Relaxed structures: P4/mmm TiAl(110) on P42/mnm MgSb2O6(100)

5 cells of TiAl(110) on 2 of MgSb2O6(100), with [2-21] along [001]; the film is strained by +4.4% and +2.3% in the plane and −3.1% along its normal. The learned potential PET-MAD placed the film on the substrate, for up to three pairs of terminations. DFT then relaxed up to 6 Å on each side of the interface, with the rest of the substrate held and the rest of the film rigid, and the same atoms of each slab alone.

The strained slab of P4/mmm TiAl(110) alone (30 Al and 30 Ti atoms), relaxed in r2SCAN+rVV10:
60
Lattice="0 9.2538 0 -9.3006 0 0 0 0 23.04" pbc="T T F"
Al -4.016 0.09 6.772
Ti -1.227 1.014 6.793
Al -7.736 1.94 6.772
Ti -4.947 2.866 6.793
Al -2.156 3.791 6.772
Ti -8.668 4.714 6.793
Al -5.877 5.641 6.772
Ti -3.087 6.566 6.793
Al -0.296 7.492 6.772
Ti -6.808 8.417 6.793
Al -8.666 0.089 8.614
Al -3.086 1.94 8.614
Al -6.806 3.791 8.614
Al -1.226 5.642 8.614
Al -4.946 7.492 8.614
Ti -5.876 1.015 8.679
Ti -0.295 2.866 8.679
Ti -4.016 4.716 8.679
Ti -7.736 6.567 8.679
Ti -2.156 8.418 8.679
Al -4.016 0.089 10.564
Ti -1.226 1.015 10.577
Al -7.736 1.94 10.564
Ti -4.946 2.865 10.577
Al -2.156 3.791 10.564
Ti -8.666 4.716 10.577
Al -5.876 5.642 10.564
Ti -3.086 6.567 10.577
Al -0.296 7.492 10.564
Ti -6.806 8.418 10.577
Al -8.666 0.091 12.464
Ti -5.875 1.014 12.465
Al -3.086 1.942 12.464
Ti -0.294 2.864 12.465
Al -6.806 3.792 12.464
Ti -4.014 4.715 12.465
Al -1.226 5.643 12.464
Ti -7.735 6.566 12.465
Al -4.946 7.494 12.464
Ti -2.154 8.416 12.465
Al -4.017 0.092 14.406
Ti -1.226 1.017 14.356
Al -7.737 1.943 14.406
Ti -4.946 2.868 14.356
Al -2.157 3.794 14.406
Ti -8.666 4.719 14.356
Al -5.877 5.645 14.406
Ti -3.086 6.57 14.356
Al -0.297 7.495 14.406
Ti -6.806 8.42 14.356
Al -8.669 0.092 16.281
Ti -5.882 1.014 16.255
Al -3.089 1.943 16.281
Ti -0.302 2.865 16.255
Al -6.809 3.794 16.281
Ti -4.022 4.715 16.255
Al -1.229 5.645 16.281
Ti -7.742 6.566 16.255
Al -4.949 7.495 16.281
Ti -2.162 8.417 16.255
